Relaxed surfaces of PbZn31Te32 (P-43m)

Miller indices refer to the conventional cell with roughly a = 12.2 Å. A slab's termination, or an adsorbate's site, needn't be the most stable one. Unless it was free, the lattice is the bulk crystal's, which may come from another functional.

A (110) slab (2 Pb, 64 Te and 62 Zn atoms), relaxed in r2SCAN+rVV10 with the first 63 atoms held:
128
Lattice="12.2326 0 0 0 17.2995 0 0 0 29.604" pbc="T T F"
Zn 12.221 8.65 11.445
Zn 6.118 0 11.539
Te 10.701 2.163 11.539
Zn 0 4.325 11.535
Zn 6.116 4.325 11.535
Te 4.62 6.471 11.504
Te 10.701 6.486 11.531
Zn 6.118 8.65 11.531
Te 4.62 10.828 11.504
Te 10.701 10.813 11.531
Zn 0 12.975 11.535
Zn 6.116 12.975 11.535
Te 10.701 15.136 11.539
Zn 12.221 0 11.625
Te 4.62 2.178 11.566
Te 4.62 15.121 11.566
Te 1.75 8.65 13.384
Zn 9.111 6.45 13.644
Zn 9.111 10.849 13.644
Te 1.54 0 13.744
Te 7.645 0 13.698
Zn 3.061 2.161 13.7
Zn 9.171 2.159 13.699
Te 1.531 4.321 13.696
Te 7.612 4.294 13.681
Zn 3.122 6.434 13.66
Te 7.642 8.65 13.694
Zn 3.122 10.865 13.66
Te 1.531 12.979 13.696
Te 7.612 13.006 13.681
Zn 3.061 15.138 13.7
Zn 9.171 15.14 13.699
Zn 0 0 15.86
Zn 6.116 0 15.86
Te 10.693 2.115 15.86
Te 4.588 2.161 15.86
Zn 0.011 4.235 15.86
Zn 6.115 4.321 15.86
Te 10.482 6.174 15.86
Te 4.591 6.484 15.86
Pb 0 8.65 15.86
Zn 6.116 8.65 15.86
Te 4.591 10.815 15.86
Te 10.482 11.125 15.86
Zn 6.115 12.979 15.86
Zn 0.011 13.065 15.86
Te 4.588 15.138 15.86
Te 10.693 15.184 15.86
Te 1.54 0 17.975
Te 7.645 0 18.021
Zn 3.061 2.161 18.019
Zn 9.171 2.159 18.021
Te 1.531 4.321 18.023
Te 7.612 4.294 18.038
Te 7.642 8.65 18.025
Te 1.531 12.979 18.023
Te 7.612 13.006 18.038
Zn 3.061 15.138 18.019
Zn 9.171 15.14 18.021
Zn 3.122 6.434 18.059
Zn 9.111 6.45 18.075
Zn 9.111 10.849 18.075
Zn 3.122 10.865 18.059
Pb 0.375 0 6.778
Te 4.444 2.159 7.109
Te 10.577 2.208 7.055
Te 4.486 6.481 7.069
Te 10.558 6.49 7.055
Te 4.486 10.819 7.069
Te 10.558 10.809 7.055
Te 4.444 15.141 7.109
Te 10.577 15.092 7.055
Zn 11.778 8.65 7.726
Zn 5.67 0 7.808
Zn 5.687 4.321 7.809
Zn 11.798 4.353 7.772
Zn 5.685 8.65 7.793
Zn 11.798 12.947 7.772
Zn 5.687 12.978 7.809
Zn 9.264 2.129 9.309
Zn 3.102 6.482 9.304
Zn 9.216 6.476 9.311
Te 1.563 8.65 9.319
Zn 3.102 10.818 9.304
Zn 9.216 10.824 9.311
Zn 9.264 15.17 9.309
Te 7.689 0 9.414
Zn 3.117 2.138 9.381
Te 1.567 4.318 9.415
Te 7.704 4.298 9.417
Te 7.691 8.65 9.418
Te 1.567 12.981 9.415
Te 7.704 13.002 9.417
Zn 3.117 15.162 9.381
Te 1.568 0 9.523
Te 1.74 8.65 18.372
Te 10.758 2.162 20.121
Te 10.755 6.498 20.147
Te 10.755 10.801 20.147
Te 10.758 15.138 20.121
Zn 0.072 0 20.198
Zn 6.168 0 20.24
Te 4.613 2.148 20.153
Zn 0.052 4.329 20.241
Te 4.673 6.453 20.193
Te 4.673 10.847 20.193
Zn 0.052 12.97 20.241
Te 4.613 15.151 20.153
Zn 6.183 4.281 20.285
Zn 6.17 8.65 20.254
Zn 6.183 13.018 20.285
Zn 0.066 8.65 20.428
Zn 2.605 2.158 21.772
Zn 8.773 2.152 21.766
Zn 2.647 6.503 21.805
Zn 8.753 6.477 21.78
Zn 2.647 10.796 21.805
Zn 8.753 10.822 21.78
Zn 2.605 15.141 21.772
Zn 8.773 15.148 21.766
Te 1.379 0 22.475
Te 7.545 0 22.476
Te 1.411 4.333 22.483
Te 7.57 4.304 22.512
Te 7.55 8.65 22.491
Te 1.411 12.967 22.483
Te 7.57 12.995 22.512
Te 1.468 8.65 22.649

A (110) slab (2 Pb, 64 Te and 62 Zn atoms), relaxed in r2SCAN+rVV10 with the first 64 atoms held:
128
Lattice="12.2326 0 0 0 17.2995 0 0 0 29.9602" pbc="T T F"
Pb 0 0 11.625
Zn 6.116 0 11.625
Te 4.591 2.166 11.625
Te 10.482 2.475 11.625
Zn 6.115 4.329 11.625
Zn 0.011 4.415 11.625
Te 4.588 6.488 11.625
Te 10.693 6.534 11.625
Zn 0 8.65 11.625
Zn 6.116 8.65 11.625
Te 4.588 10.811 11.625
Te 10.693 10.765 11.625
Zn 0.011 12.884 11.625
Zn 6.115 12.97 11.625
Te 10.482 14.824 11.625
Te 4.591 15.134 11.625
Te 1.54 8.65 13.741
Te 7.642 0 13.791
Zn 3.122 2.216 13.825
Zn 9.111 2.2 13.841
Te 1.531 4.329 13.788
Te 7.612 4.356 13.804
Zn 3.061 6.489 13.784
Zn 9.171 6.49 13.786
Te 7.645 8.65 13.787
Zn 3.061 10.811 13.784
Zn 9.171 10.809 13.786
Te 7.612 12.944 13.804
Te 1.531 12.97 13.788
Zn 3.122 15.084 13.825
Zn 9.111 15.1 13.841
Te 1.75 0 14.101
Zn 0 4.325 15.95
Zn 6.116 4.325 15.95
Te 4.62 6.471 15.919
Te 10.701 6.486 15.946
Zn 6.118 8.65 15.946
Zn 12.221 8.65 15.86
Te 4.62 10.828 15.919
Te 10.701 10.813 15.946
Zn 0 12.975 15.95
Zn 6.116 12.975 15.95
Zn 6.118 0 15.954
Zn 12.221 0 16.04
Te 4.62 2.178 15.981
Te 10.701 2.163 15.954
Te 4.62 15.121 15.981
Te 10.701 15.136 15.954
Te 1.75 8.65 17.799
Te 7.645 0 18.113
Zn 3.061 2.161 18.116
Zn 9.171 2.159 18.114
Te 1.531 4.321 18.111
Te 7.612 4.294 18.096
Zn 3.122 6.434 18.075
Zn 9.111 6.45 18.059
Te 7.642 8.65 18.109
Zn 9.111 10.849 18.059
Zn 3.122 10.865 18.075
Te 1.531 12.979 18.111
Te 7.612 13.006 18.096
Zn 3.061 15.138 18.116
Zn 9.171 15.14 18.114
Te 1.54 0 18.159
Te 4.567 2.195 7.082
Te 4.416 6.516 7.125
Te 4.416 10.784 7.125
Te 4.567 15.104 7.082
Te 10.565 2.181 7.159
Te 10.59 6.487 7.17
Te 10.59 10.813 7.17
Te 10.565 15.118 7.159
Zn 5.72 0 7.831
Zn 11.791 0 7.782
Zn 5.686 4.39 7.806
Zn 5.686 12.91 7.806
Zn 11.802 4.327 7.892
Zn 5.656 8.65 7.862
Zn 11.802 8.65 7.882
Zn 11.802 12.973 7.892
Te 1.772 0 9.076
Zn 3.202 2.204 9.33
Zn 3.202 15.095 9.33
Zn 9.143 2.215 9.355
Zn 3.11 6.493 9.404
Zn 9.219 6.502 9.406
Zn 3.11 10.807 9.404
Zn 9.219 10.798 9.406
Zn 9.143 15.085 9.355
Te 7.687 0 9.511
Te 1.585 4.316 9.507
Te 7.632 4.378 9.476
Te 1.568 8.65 9.505
Te 7.662 8.65 9.49
Te 7.632 12.921 9.476
Te 1.585 12.983 9.507
Te 4.613 2.158 20.244
Te 10.751 2.154 20.238
Te 10.661 6.378 20.202
Te 4.625 6.49 20.224
Te 4.625 10.809 20.224
Te 10.661 10.922 20.202
Te 4.613 15.141 20.244
Te 10.751 15.146 20.238
Zn 6.159 0 20.333
Zn 0.077 4.301 20.343
Zn 6.149 4.32 20.327
Zn 6.161 8.65 20.32
Zn 0.077 12.999 20.343
Zn 6.149 12.979 20.327
Zn 0.066 0 20.377
Pb 0.411 8.65 20.609
Zn 2.614 2.178 21.889
Zn 8.737 2.164 21.854
Zn 8.686 6.468 21.86
Zn 8.686 10.832 21.86
Zn 2.614 15.121 21.889
Zn 8.737 15.135 21.854
Zn 2.887 6.538 22.163
Zn 2.887 10.761 22.163
Te 1.422 0 22.624
Te 7.53 0 22.571
Te 7.489 4.303 22.583
Te 1.452 4.389 22.571
Te 7.511 8.65 22.575
Te 1.452 12.91 22.571
Te 7.489 12.996 22.583
Te 2.266 8.65 23.459
